Relaxed structures: TiNi2Al5

In TiNi2Al5, a fraction x of the Ni atoms was replaced by Co. Every composition used one cell of 16 atoms with 4 of these sites, and the atoms and the lattice relaxed.

TiNi2Al5 (I4/mmm), relaxed in PBEsol:
{"group": "I4/mmm", "cell": {"a": 3.91, "c": 14.259}, "sites": [["Al", "2b", 0, 0, 0.5], ["Al", "8g", 0, 0.5, 0.1435], ["Ni", "4e", 0, 0, 0.2419], ["Ti", "2a", 0, 0, 0]]}

TiNi2Al5 (I4/mmm), relaxed in r2SCAN+rVV10:
{"group": "I4/mmm", "cell": {"a": 3.908, "c": 14.241}, "sites": [["Al", "2b", 0, 0, 0.5], ["Al", "8g", 0, 0.5, 0.1436], ["Ni", "4e", 0, 0, 0.2418], ["Ti", "2a", 0, 0, 0]]}

TiNi2Al5 (started in I4/mmm), relaxed in HSE06:
{"group": "Fmmm", "cell": {"a": 5.543, "b": 5.544, "c": 14.24}, "sites": [["Al", "4b", 0, 0, 0.5], ["Al", "16j", 0.25, 0.25, 0.1435], ["Ni", "8i", 0, 0, 0.2402], ["Ti", "4a", 0, 0, 0]]}

TiNi2Al5 (started in I4/mmm), relaxed in HSE12s:
{"group": "Fmmm", "cell": {"a": 5.538, "b": 5.54, "c": 14.187}, "sites": [["Al", "4b", 0, 0, 0.5], ["Al", "16j", 0.25, 0.25, 0.1439], ["Ni", "8i", 0, 0, 0.2399], ["Ti", "4a", 0, 0, 0]]}

Ti2CoNi3Al10 (Amm2), relaxed in PBEsol:
{"group": "Amm2", "cell": {"a": 5.508, "b": 5.506, "c": 14.307}, "sites": [["Al", "2a", 0, 0, 0.4999], ["Al", "2b", 0.5, 0, 0.0011], ["Al", "8f", 0.2476, 0.2476, 0.6435], ["Al", "8f", 0.2492, 0.2492, 0.8563], ["Co", "2a", 0, 0, 0.7595], ["Ni", "2a", 0, 0, 0.2422], ["Ni", "2b", 0.5, 0, 0.258], ["Ni", "2b", 0.5, 0, 0.7423], ["Ti", "2a", 0, 0, 0.9992], ["Ti", "2b", 0.5, 0, 0.4983]]}

Ti2CoNi3Al10 (Amm2), relaxed in r2SCAN+rVV10:
{"group": "Amm2", "cell": {"a": 5.504, "b": 5.502, "c": 14.293}, "sites": [["Al", "2a", 0, 0, 0.5], ["Al", "2b", 0.5, 0, 0.0011], ["Al", "8f", 0.2477, 0.2476, 0.6435], ["Al", "8f", 0.2492, 0.2493, 0.8563], ["Co", "2a", 0, 0, 0.7594], ["Ni", "2a", 0, 0, 0.2422], ["Ni", "2b", 0.5, 0, 0.258], ["Ni", "2b", 0.5, 0, 0.7424], ["Ti", "2a", 0, 0, 0.9991], ["Ti", "2b", 0.5, 0, 0.4984]]}

Ti2CoNi3Al10 (Amm2), relaxed in HSE06:
{"group": "Amm2", "cell": {"a": 5.516, "b": 5.512, "c": 14.287}, "sites": [["Al", "2a", 0, 0, 0.5], ["Al", "2b", 0.5, 0, 0.0015], ["Al", "8f", 0.2476, 0.2475, 0.6434], ["Al", "8f", 0.2488, 0.2489, 0.8563], ["Co", "2a", 0, 0, 0.7605], ["Ni", "2a", 0, 0, 0.2408], ["Ni", "2b", 0.5, 0, 0.2598], ["Ni", "2b", 0.5, 0, 0.7411], ["Ti", "2a", 0, 0, 0.999], ["Ti", "2b", 0.5, 0, 0.4983]]}

Ti2CoNi3Al10 (Amm2), relaxed in HSE12s:
{"group": "Amm2", "cell": {"a": 5.512, "b": 5.51, "c": 14.233}, "sites": [["Al", "2a", 0, 0, 0.5002], ["Al", "2b", 0.5, 0, 0.0016], ["Al", "8f", 0.2484, 0.2481, 0.644], ["Al", "8f", 0.249, 0.2491, 0.8558], ["Co", "2a", 0, 0, 0.7598], ["Ni", "2a", 0, 0, 0.2408], ["Ni", "2b", 0.5, 0, 0.26], ["Ni", "2b", 0.5, 0, 0.7412], ["Ti", "2a", 0, 0, 0.9989], ["Ti", "2b", 0.5, 0, 0.4985]]}

TiCoNiAl5 (I4mm), relaxed in r2SCAN:
{"group": "I4mm", "cell": {"a": 3.886, "c": 14.363}, "sites": [["Al", "2a", 0, 0, 0.501], ["Al", "4b", 0, 0.5, 0.1442], ["Al", "4b", 0, 0.5, 0.3555], ["Co", "2a", 0, 0, 0.7592], ["Ni", "2a", 0, 0, 0.2427], ["Ti", "2a", 0, 0, 0.9976]]}

TiCoNiAl5 (I4mm), relaxed in PBEsol:
{"group": "I4mm", "cell": {"a": 3.881, "c": 14.357}, "sites": [["Al", "2a", 0, 0, 0.5009], ["Al", "4b", 0, 0.5, 0.1441], ["Al", "4b", 0, 0.5, 0.3556], ["Co", "2a", 0, 0, 0.7593], ["Ni", "2a", 0, 0, 0.2428], ["Ti", "2a", 0, 0, 0.9975]]}

TiCoNiAl5 (I4mm), relaxed in r2SCAN+rVV10:
{"group": "I4mm", "cell": {"a": 3.879, "c": 14.339}, "sites": [["Al", "2a", 0, 0, 0.501], ["Al", "4b", 0, 0.5, 0.1441], ["Al", "4b", 0, 0.5, 0.3556], ["Co", "2a", 0, 0, 0.7591], ["Ni", "2a", 0, 0, 0.2428], ["Ti", "2a", 0, 0, 0.9976]]}

TiCoNiAl5 (I4mm), relaxed in HSE06:
{"group": "I4mm", "cell": {"a": 3.881, "c": 14.346}, "sites": [["Al", "2a", 0, 0, 0.5009], ["Al", "4b", 0, 0.5, 0.1444], ["Al", "4b", 0, 0.5, 0.3552], ["Co", "2a", 0, 0, 0.7603], ["Ni", "2a", 0, 0, 0.2419], ["Ti", "2a", 0, 0, 0.9977]]}

TiCoNiAl5 (I4mm), relaxed in HSE12s:
{"group": "I4mm", "cell": {"a": 3.874, "c": 14.302}, "sites": [["Al", "2a", 0, 0, 0.501], ["Al", "4b", 0, 0.5, 0.1444], ["Al", "4b", 0, 0.5, 0.3551], ["Co", "2a", 0, 0, 0.7596], ["Ni", "2a", 0, 0, 0.2423], ["Ti", "2a", 0, 0, 0.998]]}

Ti2Co3NiAl10 (Amm2), relaxed in PBEsol:
{"group": "Amm2", "cell": {"a": 5.487, "b": 5.488, "c": 14.342}, "sites": [["Al", "2a", 0, 0, 0.4991], ["Al", "2b", 0.5, 0, 0.9998], ["Al", "8f", 0.2474, 0.2474, 0.6456], ["Al", "8f", 0.2494, 0.2491, 0.8545], ["Co", "2a", 0, 0, 0.2416], ["Co", "2a", 0, 0, 0.758], ["Co", "2b", 0.5, 0, 0.7416], ["Ni", "2b", 0.5, 0, 0.2567], ["Ti", "2a", 0, 0, 0.0016], ["Ti", "2b", 0.5, 0, 0.5011]]}

Ti2Co3NiAl10 (Amm2), relaxed in r2SCAN+rVV10:
{"group": "Amm2", "cell": {"a": 5.483, "b": 5.484, "c": 14.328}, "sites": [["Al", "2a", 0, 0, 0.4991], ["Al", "2b", 0.5, 0, 0.9996], ["Al", "8f", 0.2474, 0.2475, 0.6456], ["Al", "8f", 0.2494, 0.2491, 0.8545], ["Co", "2a", 0, 0, 0.242], ["Co", "2a", 0, 0, 0.7575], ["Co", "2b", 0.5, 0, 0.7419], ["Ni", "2b", 0.5, 0, 0.2567], ["Ti", "2a", 0, 0, 0.0016], ["Ti", "2b", 0.5, 0, 0.5011]]}

Ti2Co3NiAl10 (Amm2), relaxed in HSE06:
{"group": "Amm2", "cell": {"a": 5.478, "b": 5.48, "c": 14.369}, "sites": [["Al", "2a", 0, 0, 0.499], ["Al", "2b", 0.5, 0, 0.9997], ["Al", "8f", 0.2472, 0.2472, 0.6465], ["Al", "8f", 0.2491, 0.2487, 0.8537], ["Co", "2a", 0, 0, 0.2416], ["Co", "2a", 0, 0, 0.7571], ["Co", "2b", 0.5, 0, 0.7415], ["Ni", "2b", 0.5, 0, 0.2576], ["Ti", "2a", 0, 0, 0.0019], ["Ti", "2b", 0.5, 0, 0.5009]]}

Ti2Co3NiAl10 (Amm2), relaxed in HSE12s:
{"group": "Amm2", "cell": {"a": 5.472, "b": 5.474, "c": 14.326}, "sites": [["Al", "2a", 0, 0, 0.4988], ["Al", "2b", 0.5, 0, 0.9997], ["Al", "8f", 0.2474, 0.2472, 0.6469], ["Al", "8f", 0.2489, 0.2485, 0.8533], ["Co", "2a", 0, 0, 0.2419], ["Co", "2a", 0, 0, 0.7567], ["Co", "2b", 0.5, 0, 0.7419], ["Ni", "2b", 0.5, 0, 0.2577], ["Ti", "2a", 0, 0, 0.0018], ["Ti", "2b", 0.5, 0, 0.5005]]}

TiCo2Al5 (I4/mmm), relaxed in HSE12s:
{"group": "I4/mmm", "cell": {"a": 3.865, "c": 14.346}, "sites": [["Al", "2b", 0, 0, 0.5], ["Al", "8g", 0, 0.5, 0.1485], ["Co", "4e", 0, 0, 0.2435], ["Ti", "2a", 0, 0, 0]]}
